Relaxed surfaces of Zr2Zn2Al (Cmmm)

Miller indices refer to the conventional cell with roughly a = 4.3 Å, b = 13.4 Å, c = 3.1 Å. A slab's termination, or an adsorbate's site, needn't be the most stable one. Unless it was free, the lattice is the bulk crystal's, which may come from another functional.

A (041) slab (6 Al, 12 Zn and 12 Zr atoms), relaxed in r2SCAN:
30
Lattice="4.2539 0 0 2.127 9.1554 0 0 0 27.3519" pbc="T T F"
Zn 4.254 5.365 7.659
Zr 2.127 3.45 7.871
Al 4.254 1.324 8.132
Zr 4.254 8.471 8.08
Zn 2.127 6.472 8.358
Zn 4.254 3.399 9.763
Zr 2.128 1.528 10.239
Al 2.127 8.49 10.195
Zr 4.254 6.323 10.317
Zn 2.127 4.41 10.612
Zn 4.254 1.219 12.101
Al 2.127 6.28 12.528
Zr 4.253 8.488 12.477
Zr 4.254 4.089 12.583
Zn 2.127 2.2 13.017
Zn 2.127 8.202 14.334
Al 2.127 4.122 14.824
Zr 4.254 6.314 14.769
Zr 4.255 1.914 14.875
Zn 2.127 0.028 15.251
Zn 2.127 5.992 16.74
Zr 4.254 4.08 17.035
Zr 2.126 8.875 17.113
Al 2.127 1.912 17.157
Zn 4.254 7.004 17.589
Zn 2.127 3.931 18.994
Al 4.254 9.079 19.22
Zr 4.254 1.931 19.272
Zr 2.127 6.953 19.481
Zn 4.254 5.038 19.693

A (111) slab (6 Al, 12 Zn and 12 Zr atoms), relaxed in r2SCAN:
30
Lattice="5.3008 0 0 -1.7069 6.7398 0 0 0 28.4589" pbc="T T F"
Zn 4.189 3.684 7.677
Zr 1.606 4.792 7.781
Al -1.063 6.266 8.093
Zr 3.386 1.052 8.28
Zn 0.704 2.127 8.489
Zn 2.51 3.212 9.935
Zr -0.102 4.292 10.282
Al 2.529 5.819 10.426
Zr 1.587 0.604 10.798
Zn 4.216 1.671 10.938
Zn 0.545 2.703 12.548
Zr 3.19 3.78 12.665
Al 0.538 5.308 13.057
Zr 4.909 0.094 13.231
Zn 2.261 1.156 13.527
Zn 4.027 2.239 14.932
Zr 1.379 3.301 15.228
Al 4.043 4.826 15.402
Zr 1.391 6.355 15.794
Zn 0.442 0.692 15.911
Zn 2.072 1.724 17.521
Zr -0.6 2.79 17.66
Al 2.052 4.315 18.033
Zr -0.618 5.842 18.177
Zn 3.778 0.183 18.524
Zn 0.283 1.268 19.97
Zr 2.902 2.342 20.178
Al 0.343 3.869 20.366
Zr 2.975 5.343 20.678
Zn 0.392 6.45 20.782

A (010) slab (2 Al, 4 Zn and 4 Zr atoms), relaxed in r2SCAN:
10
Lattice="3.1626 0 0 0 4.2539 0 0 0 26.9076" pbc="T T F"
Zn 1.581 0 7.424
Zr 0 2.127 8.6
Al 1.581 0 10.163
Zr 0 2.127 11.705
Zn 1.581 0 12.786
Zn 1.581 2.127 14.122
Zr 0 0 15.202
Al 1.581 2.127 16.745
Zr 0 0 18.308
Zn 1.581 2.127 19.483

A (150) slab (6 Al, 12 Zn and 12 Zr atoms), relaxed in r2SCAN:
30
Lattice="3.1626 0 0 0 12.5265 0 0 0 26.6243" pbc="T T F"
Zn 1.581 8.678 7.507
Zr 0 6.289 7.631
Zn 1.581 11.288 7.555
Al 1.581 3.72 7.744
Zr 0 1.169 7.913
Zr 0 9.916 9.607
Zn 1.581 12.333 9.931
Zn 1.581 2.314 9.972
Al 1.581 7.3 9.956
Zr 0 4.687 10.189
Zr 0 1.035 12.01
Al 1.581 10.945 12.14
Zn 1.581 3.418 12.24
Zn 1.581 5.935 12.202
Zr 0 8.326 12.346
Zr 0 4.656 14.279
Zn 1.581 7.047 14.422
Zn 1.581 9.564 14.384
Al 1.581 2.037 14.484
Zr 0 11.947 14.614
Zr 0 8.295 16.435
Zn 1.581 0.649 16.694
Al 1.581 5.682 16.668
Zn 1.581 10.668 16.652
Zr 0 3.066 17.017
Zr 0 11.813 18.712
Al 1.581 9.262 18.88
Zr 0 6.693 18.993
Zn 1.581 1.694 19.069
Zn 1.581 4.304 19.118

A (061) slab (6 Al, 12 Zn and 12 Zr atoms), relaxed in r2SCAN:
30
Lattice="4.2539 0 0 2.127 11.5685 0 0 0 24.7816" pbc="T T F"
Zn 4.254 0.909 7.509
Zr 2.127 2.898 7.646
Al 4.254 4.823 8.036
Zr 2.127 6.954 8.113
Zn 4.254 8.818 8.332
Zn 2.127 9.885 9.125
Zr 2.127 0.261 9.314
Al 4.254 2.48 9.724
Zn 4.254 6.57 10.005
Zr 2.127 4.651 10.129
Zn 2.127 7.409 11.011
Zr 4.254 9.33 11.094
Al 2.127 11.459 11.479
Zn 4.254 3.998 11.84
Zr 2.127 2.039 11.885
Zn 2.127 4.771 12.941
Zr 4.254 6.73 12.897
Al 2.127 8.878 13.303
Zr 4.254 11.007 13.687
Zn 4.254 1.36 13.77
Zr 4.254 4.117 14.653
Zn 2.127 2.198 14.776
Al 2.127 6.288 15.058
Zr 4.254 8.507 15.467
Zn 2.127 10.452 15.656
Zn 4.254 11.519 16.45
Zr 4.254 1.815 16.669
Al 2.127 3.946 16.746
Zr 4.254 5.87 17.136
Zn 2.127 7.859 17.272
